Relaxed point defects in Cd4Se3S (Pmn21)

Each is one defect in a periodic cell, named by the atoms that it adds and removes. Nearby atoms may have rearranged, and its site needn't be the most stable one. Unless it was free, the lattice is the bulk crystal's, which may come from another functional.

One interstitial Cu atom (Cd24CuS6Se18, charge -1), loosely relaxed in r2SCAN:
49
Lattice="0 7.4396 -6.9993 8.5893 0 -6.9993 -8.5893 -7.4396 -6.9993" pbc="T T T"
Cd 0.37 -1.042 -17.73
Cd 2.169 2.19 -17.477
Se -1.917 -2.384 -16.814
Se -0.154 1.316 -16.504
Cd -1.95 -2.494 -14.177
Cd -4.259 1.212 -14.158
Cd 6.368 4.912 -14.073
Cd -0.001 -6.341 -13.998
Cd 4.291 1.282 -13.974
Cd 2.098 -2.393 -13.889
Cd -0.04 1.169 -13.882
Se -4.15 -1.302 -13.264
Se -2.095 -4.962 -13.141
S -0.006 -1.24 -13.072
Se -2.196 2.501 -13.111
Se 2.12 2.49 -13.077
Cu -6.348 0.063 -12.3
Cd -4.619 -1.01 -10.552
Cd -6.404 -5.051 -10.466
Cd -2.259 -4.855 -10.472
Cd -0.052 -1.319 -10.519
Cd -2.184 2.446 -10.46
Cd 6.416 2.512 -10.457
Cd 4.411 6.222 -10.495
Cd 4.22 -1.156 -10.438
Cd 2.225 2.477 -10.428
S -4.283 -6.226 -9.702
Se 2.117 -2.593 -9.692
Se -2.346 -2.335 -9.684
Se -2.177 4.978 -9.717
Se 0.027 1.208 -9.64
S 4.321 1.272 -9.619
Se 2.196 5.001 -9.638
Se -6.46 -2.628 -9.482
S -4.222 1.326 -9.49
Cd 4.323 1.274 -7.062
Cd 2.059 -2.474 -7.047
Cd -2.135 -2.444 -7.044
Cd 0.029 1.15 -6.987
Cd 2.096 5.038 -6.959
S -0.131 6.095 -6.284
Se -6.427 -4.967 -6.181
S -0.021 -1.275 -6.179
Se 4.235 -1.23 -6.168
Se -4.276 -1.196 -6.081
Se -2.106 2.445 -6.107
Se 2.155 2.489 -6.134
Cd 0.018 -1.291 -3.621
Se -0.027 1.172 -2.66

One interstitial Cu atom (Cd48CuS12Se36, charge +1), relaxed in r2SCAN:
97
Lattice="8.5893 7.4396 -6.9993 -8.5893 7.4396 -6.9993 0 14.8792 6.9993" pbc="T T T"
Cd 0.004 13.641 -10.595
Cd 0.005 21.029 -10.607
Se -2.152 12.429 -9.659
Se 2.151 12.415 -9.65
Se 0.011 16.113 -9.618
Se 0.068 23.496 -9.623
Cd 4.291 15.973 -7.367
Cd -4.297 8.715 -7.121
Cd 4.292 8.708 -7.088
Cd -4.298 16.15 -7.095
Cd -0.003 8.596 -7.011
Cd -6.491 12.449 -7.007
Cd -2.101 12.448 -7.008
Cd 2.074 12.393 -7.002
Cd 6.517 12.392 -7.003
Cd 0.004 16.014 -6.969
Cd -2.094 19.872 -6.996
Cd 2.116 19.892 -6.991
Cd 0.02 23.462 -6.953
Se -6.455 9.931 -6.184
Se -2.139 9.93 -6.184
S 0.005 13.62 -6.15
Se 4.295 13.627 -6.171
Se -4.296 13.678 -6.153
Se -2.124 17.359 -6.15
S 0.008 21.047 -6.151
Se -2.13 24.801 -6.165
Se 2.13 9.9 -6.133
Se 6.455 9.899 -6.133
Se 2.224 17.35 -6.117
Se 2.141 24.806 -6.14
S 0.012 28.522 -6.144
Cu 4.285 16.911 -4.851
Cd -4.295 6.227 -3.567
Cd -0.006 6.201 -3.597
Cd -0.014 13.584 -3.608
Cd -0.028 21.086 -3.601
Cd 4.294 6.308 -3.483
Cd -6.426 9.915 -3.545
Cd -2.167 9.913 -3.545
Cd 2.194 9.89 -3.478
Cd 6.392 9.891 -3.478
Cd -4.299 13.727 -3.502
Cd 4.291 13.695 -3.503
Cd -6.36 17.354 -3.499
Cd -2.242 17.353 -3.499
Cd -4.298 21.188 -3.515
Cd 4.289 21.19 -3.484
Cd -2.206 24.794 -3.497
Cd 2.2 24.778 -3.485
Cd 6.564 17.411 -3.352
Cd 2.009 17.402 -3.344
S -4.297 8.683 -2.82
Se -2.153 4.974 -2.651
Se 2.15 4.99 -2.66
Se 2.149 12.412 -2.65
Se 6.433 12.413 -2.65
S 4.288 16.155 -2.704
Se -6.429 19.858 -2.66
Se -2.167 19.856 -2.66
S -4.296 23.589 -2.676
Se -0.008 23.555 -2.665
Se -0.015 8.673 -2.619
S 4.293 8.712 -2.641
Se -6.43 12.403 -2.638
Se -2.169 12.401 -2.639
S -4.302 16.125 -2.648
Se -0.085 16.05 -2.62
Se 2.137 19.907 -2.612
Se 6.445 19.913 -2.611
S 4.291 23.585 -2.638
Cd -4.3 16.163 -0.101
Cd 4.291 16.171 -0.062
Cd 0 1.156 -0.011
Cd -0.012 8.578 0.03
Cd 2.086 12.433 0.004
Cd -2.125 12.455 0.008
Cd -6.505 19.87 -0.005
Cd -2.091 19.869 -0.005
Cd -0.03 16.023 0.051
Cd 2.083 19.895 0.053
Cd 6.499 19.896 0.055
S -0.008 6.182 0.849
Se 2.118 9.92 0.848
S -0.017 13.606 0.849
Se 4.291 13.679 0.816
Se 2.122 17.361 0.834
Se -4.298 21.109 0.795
Se -2.234 9.912 0.881
Se -4.3 13.69 0.864
Se -2.152 17.366 0.86
S -0.019 21.082 0.854
Se 4.291 21.114 0.862
Cd 0.022 13.649 3.399
Cd -2.206 17.337 3.515
Cd 2.203 17.355 3.503
Se 0.004 16.118 4.335
